Relaxed structures from a DFT study of a stack of pseudomorphic Ge on Si0.25Ge0.75(001)

They can include metastable forms and reference structures, such as a clean host or a free molecule. Learned potentials proposed many of the starting structures, and made any amorphous part.

A periodic cell (Ge168Si24), relaxed in r2SCAN:
192
Lattice="11.2208 0 0 0 11.2208 0 0 0 33.9837" pbc="T T T"
Ge 4.223 1.406 0.724
Ge 9.813 1.415 0.715
Ge 1.42 4.234 0.695
Ge 7.049 4.228 0.687
Ge 4.175 6.984 0.704
Ge 9.793 6.979 0.701
Ge 1.399 9.809 0.725
Ge 7.014 9.832 0.714
Ge 11.216 0.003 2.135
Ge 2.807 2.814 2.129
Ge 8.417 2.815 2.143
Ge 0.004 5.612 2.137
Ge 5.613 5.604 2.12
Ge 2.801 8.405 2.145
Ge 8.415 8.413 2.128
Ge 5.613 -0.001 2.152
Ge 1.403 1.407 3.562
Ge 7.014 1.409 3.574
Ge 4.214 4.207 3.564
Ge 9.826 4.208 3.573
Ge 1.396 7.013 3.578
Ge 7.005 7.016 3.559
Ge 4.207 9.812 3.572
Ge 9.818 9.814 3.564
Ge 2.803 0.001 4.991
Ge 0.004 2.804 4.999
Ge 5.609 2.806 5
Ge 2.809 5.609 4.993
Ge 8.414 5.615 4.987
Ge 5.61 8.413 5
Ge 11.218 8.419 5.001
Ge 8.417 11.219 4.993
Ge 4.205 1.401 6.428
Ge 9.82 1.399 6.428
Ge 1.407 4.207 6.429
Ge 7.014 4.212 6.426
Ge 4.206 7.012 6.43
Ge 9.813 7.014 6.427
Ge 1.402 9.822 6.429
Ge 7.013 9.819 6.429
Ge 0 0 7.859
Ge 5.609 0.001 7.854
Ge 2.806 2.804 7.858
Ge 8.416 2.805 7.851
Ge 0 5.612 7.851
Ge 5.611 5.612 7.857
Ge 2.804 8.417 7.854
Ge 8.415 8.415 7.858
Ge 1.403 1.403 9.291
Ge 7.013 1.404 9.286
Ge 4.209 4.208 9.289
Ge 9.819 4.207 9.284
Ge 1.401 7.015 9.286
Ge 7.012 7.013 9.292
Ge 4.206 9.819 9.287
Ge 9.818 9.817 9.29
Ge 2.805 -0.001 10.717
Ge 0 2.808 10.715
Ge 5.613 2.808 10.716
Ge 2.803 5.612 10.713
Ge 8.416 5.606 10.715
Ge 0.001 8.415 10.718
Ge 5.609 8.42 10.714
Ge 8.413 11.219 10.713
Ge 4.21 1.404 12.145
Ge 9.816 1.402 12.141
Ge 1.402 4.21 12.149
Ge 4.206 7.017 12.143
Ge 9.817 7.01 12.147
Ge 7.015 4.206 12.155
Ge 1.403 9.819 12.153
Ge 7.01 9.82 12.151
Ge 5.611 0.008 13.579
Ge 11.215 0.004 13.572
Ge 2.809 2.806 13.571
Ge 8.417 2.794 13.579
Ge 5.61 5.619 13.571
Ge 11.218 5.609 13.578
Ge 2.809 8.417 13.578
Ge 8.411 8.409 13.572
Ge 1.401 1.406 14.999
Ge 7.014 1.399 15.024
Ge 4.213 4.212 14.999
Ge 9.816 4.2 15.008
Ge 1.404 7.013 15.005
Ge 7.01 7.013 15.015
Ge 4.213 9.823 15.009
Ge 9.808 9.818 14.998
Ge 2.802 0.006 16.425
Ge 0.003 2.803 16.435
Ge 5.629 2.836 16.44
Ge 2.81 5.61 16.427
Ge 8.396 5.582 16.437
Ge 5.628 8.441 16.447
Ge 11.213 8.419 16.417
Ge 8.398 11.188 16.453
Ge 4.2 1.428 17.849
Si 7.014 4.209 17.841
Ge 9.809 7.009 17.838
Ge 9.828 1.382 17.862
Ge 1.419 4.202 17.872
Ge 4.213 7.016 17.854
Ge 1.38 9.834 17.857
Si 7.013 9.809 17.855
Si 0.002 0.001 19.246
Si 2.808 2.804 19.241
Ge 8.398 2.824 19.233
Ge 5.624 11.21 19.226
Ge 0.013 5.64 19.284
Ge 5.651 5.603 19.251
Ge 2.771 8.4 19.277
Ge 8.384 8.405 19.258
Ge 1.407 1.406 20.61
Ge 4.186 4.193 20.638
Ge 9.86 9.812 20.644
Ge 7.014 1.399 20.669
Ge 9.78 4.239 20.678
Si 1.378 7.038 20.687
Si 7.031 6.983 20.67
Ge 4.218 9.812 20.656
Ge 11.209 2.8 22.045
Ge 2.78 5.636 22.04
Si 0.009 8.406 22.038
Ge 5.646 8.39 22.036
Ge 2.823 0.026 22.067
Ge 5.601 2.809 22.094
Si 8.372 5.616 22.06
Ge 8.436 11.204 22.073
Si 7.024 4.226 23.438
Ge 9.787 7.038 23.419
Si 4.214 1.401 23.469
Ge 9.836 1.39 23.495
Ge 1.399 4.201 23.459
Ge 4.219 7.019 23.46
Ge 1.367 9.821 23.453
Ge 7.022 9.795 23.497
Ge 5.645 5.602 24.849
Ge 11.192 5.619 24.847
Ge 5.587 0.018 24.883
Ge 2.821 2.774 24.852
Ge 8.372 2.809 24.853
Si 8.428 8.408 24.861
Ge 2.83 8.456 24.875
Si 11.217 11.206 24.865
Ge 1.405 7.018 26.25
Ge 9.807 9.819 26.235
Ge 1.402 1.347 26.265
Si 6.999 1.409 26.256
Ge 4.229 4.195 26.27
Ge 9.776 4.225 26.282
Ge 7.062 7.019 26.279
Si 4.201 9.85 26.282
Ge 8.372 0.009 27.65
Si 2.827 11.202 27.644
Ge 5.667 2.807 27.678
Ge 11.207 2.796 27.66
Ge 2.801 5.606 27.667
Si 8.396 5.59 27.701
Ge 11.211 8.408 27.665
Ge 5.622 8.468 27.652
Ge 4.205 1.382 29.043
Ge 1.424 9.836 29.045
Ge 9.77 1.431 29.091
Ge 1.368 4.219 29.095
Si 7.055 4.202 29.083
Ge 4.233 7.017 29.056
Ge 9.81 6.968 29.08
Si 7.013 9.831 29.06
Ge 8.394 8.426 30.442
Ge 5.657 0.011 30.467
Ge 11.216 0.011 30.459
Ge 2.805 2.803 30.468
Si 8.403 2.846 30.491
Ge 5.643 5.588 30.452
Si 11.18 5.58 30.497
Ge 2.805 8.404 30.473
Si 7.035 1.445 31.843
Ge 1.391 1.412 31.887
Ge 4.204 4.219 31.89
Si 9.789 4.223 31.862
Ge 1.388 6.96 31.875
Ge 7.039 6.992 31.894
Ge 4.225 9.819 31.881
Ge 9.812 9.818 31.868
Ge 2.807 0.002 33.295
Ge 8.396 0.038 33.25
Ge 5.639 2.794 33.266
Ge 11.19 2.846 33.265
Si 2.804 5.604 33.273
Si 8.443 5.592 33.254
Ge 5.612 8.396 33.301
Ge 11.212 8.397 33.287

A periodic cell (Ge168Si24), relaxed in HSE06:
192
Lattice="11.2208 0 0 0 11.2208 0 0 0 33.9837" pbc="T T T"
Ge 4.224 1.406 0.722
Ge 9.813 1.416 0.713
Ge 1.42 4.234 0.692
Ge 7.05 4.228 0.684
Ge 4.174 6.983 0.702
Ge 9.793 6.978 0.699
Ge 1.398 9.808 0.723
Ge 7.014 9.832 0.711
Ge 11.216 0.004 2.133
Ge 2.807 2.814 2.126
Ge 8.417 2.816 2.141
Ge 0.004 5.612 2.135
Ge 5.614 5.604 2.117
Ge 2.801 8.404 2.143
Ge 8.415 8.413 2.125
Ge 5.613 -0.001 2.15
Ge 1.404 1.408 3.56
Ge 7.014 1.41 3.573
Ge 4.215 4.207 3.563
Ge 9.827 4.208 3.571
Ge 1.396 7.013 3.577
Ge 7.005 7.016 3.557
Ge 4.207 9.812 3.571
Ge 9.818 9.814 3.562
Ge 2.803 0.001 4.989
Ge 0.004 2.804 4.998
Ge 5.609 2.806 4.999
Ge 2.809 5.609 4.991
Ge 8.414 5.615 4.986
Ge 5.61 8.413 4.998
Ge 11.218 8.42 5
Ge 8.417 11.219 4.992
Ge 4.205 1.402 6.427
Ge 9.82 1.399 6.427
Ge 1.408 4.207 6.428
Ge 7.014 4.212 6.426
Ge 4.207 7.012 6.429
Ge 9.813 7.014 6.426
Ge 1.402 9.822 6.428
Ge 7.013 9.819 6.428
Ge 0 0 7.859
Ge 5.609 0.001 7.854
Ge 2.806 2.804 7.858
Ge 8.417 2.805 7.851
Ge 0 5.612 7.851
Ge 5.611 5.612 7.856
Ge 2.804 8.417 7.854
Ge 8.415 8.415 7.857
Ge 1.403 1.403 9.291
Ge 7.013 1.404 9.286
Ge 4.209 4.208 9.29
Ge 9.819 4.207 9.284
Ge 1.4 7.015 9.286
Ge 7.012 7.013 9.292
Ge 4.206 9.819 9.287
Ge 9.818 9.816 9.291
Ge 2.805 -0.001 10.717
Ge 0 2.808 10.715
Ge 5.613 2.808 10.716
Ge 2.803 5.612 10.713
Ge 8.416 5.606 10.716
Ge 0.001 8.415 10.719
Ge 5.609 8.42 10.715
Ge 8.412 11.219 10.714
Ge 4.21 1.404 12.146
Ge 9.816 1.402 12.142
Ge 4.206 7.017 12.144
Ge 9.817 7.009 12.148
Ge 1.402 4.21 12.15
Ge 7.016 4.206 12.156
Ge 1.403 9.819 12.154
Ge 7.01 9.82 12.153
Ge 5.611 0.008 13.581
Ge 11.214 0.004 13.574
Ge 2.809 2.806 13.572
Ge 8.417 2.794 13.581
Ge 5.61 5.62 13.572
Ge 11.218 5.609 13.58
Ge 2.809 8.417 13.58
Ge 8.411 8.409 13.574
Ge 1.401 1.407 15.001
Ge 7.014 1.399 15.027
Ge 4.213 4.213 15.001
Ge 9.816 4.199 15.01
Ge 1.404 7.013 15.008
Ge 7.01 7.013 15.018
Ge 4.213 9.824 15.012
Ge 9.807 9.818 15
Ge 2.802 0.007 16.428
Ge 0.003 2.803 16.438
Ge 5.628 2.836 16.442
Ge 2.81 5.61 16.429
Ge 8.395 5.581 16.439
Ge 5.628 8.441 16.45
Ge 11.212 8.419 16.419
Ge 8.398 11.188 16.456
Si 7.014 4.209 17.843
Ge 9.808 7.009 17.841
Ge 4.2 1.428 17.851
Ge 9.827 1.381 17.865
Ge 1.419 4.202 17.876
Ge 4.214 7.016 17.858
Ge 1.379 9.834 17.859
Si 7.013 9.808 17.858
Si 0.003 0.001 19.249
Si 2.808 2.804 19.242
Ge 8.398 2.824 19.235
Ge 5.625 11.209 19.227
Ge 0.013 5.641 19.288
Ge 5.652 5.602 19.253
Ge 2.769 8.4 19.28
Ge 8.384 8.404 19.26
Ge 1.407 1.407 20.611
Ge 4.186 4.193 20.64
Ge 9.861 9.811 20.646
Ge 7.014 1.399 20.671
Ge 9.778 4.241 20.681
Si 1.377 7.039 20.69
Si 7.032 6.982 20.671
Ge 4.218 9.812 20.658
Ge 11.209 2.8 22.045
Ge 2.779 5.637 22.041
Si 0.009 8.406 22.039
Ge 5.647 8.389 22.037
Ge 2.823 0.026 22.069
Ge 5.601 2.81 22.096
Si 8.37 5.617 22.062
Ge 8.438 11.203 22.075
Si 7.024 4.227 23.438
Ge 9.786 7.038 23.418
Si 4.215 1.401 23.47
Ge 9.837 1.39 23.498
Ge 1.399 4.2 23.46
Ge 4.219 7.019 23.461
Ge 1.367 9.821 23.454
Ge 7.022 9.794 23.499
Ge 5.647 5.602 24.849
Ge 11.191 5.62 24.846
Ge 5.586 0.018 24.883
Ge 2.821 2.773 24.853
Ge 8.37 2.81 24.853
Si 8.429 8.408 24.861
Ge 2.83 8.457 24.876
Si 11.217 11.204 24.865
Ge 1.405 7.018 26.249
Ge 9.807 9.819 26.235
Ge 1.403 1.345 26.265
Si 6.998 1.409 26.255
Ge 4.23 4.194 26.27
Ge 9.774 4.225 26.282
Ge 7.063 7.018 26.28
Si 4.2 9.851 26.282
Ge 8.371 0.01 27.648
Ge 5.622 8.469 27.65
Si 2.828 11.2 27.643
Ge 5.669 2.807 27.678
Ge 11.206 2.796 27.659
Ge 2.801 5.606 27.666
Si 8.396 5.589 27.703
Ge 11.211 8.408 27.664
Ge 4.206 1.381 29.041
Ge 1.425 9.835 29.044
Ge 9.768 1.433 29.091
Ge 1.366 4.219 29.094
Si 7.057 4.201 29.082
Ge 4.234 7.017 29.055
Ge 9.811 6.967 29.08
Si 7.012 9.832 29.058
Ge 8.394 8.426 30.439
Ge 5.659 0.012 30.465
Ge 11.216 0.012 30.456
Ge 2.805 2.802 30.466
Si 8.403 2.848 30.491
Ge 5.645 5.587 30.45
Si 11.179 5.579 30.497
Ge 2.806 8.403 30.471
Si 7.036 1.447 31.839
Ge 1.39 1.413 31.886
Ge 4.204 4.219 31.888
Si 9.787 4.224 31.859
Ge 1.387 6.959 31.873
Ge 7.04 6.991 31.892
Ge 4.226 9.819 31.88
Ge 9.812 9.818 31.865
Ge 8.396 0.039 33.247
Ge 2.807 0.001 33.293
Ge 5.64 2.794 33.262
Ge 11.189 2.848 33.262
Si 2.804 5.604 33.27
Si 8.444 5.591 33.251
Ge 5.612 8.395 33.299
Ge 11.212 8.397 33.284
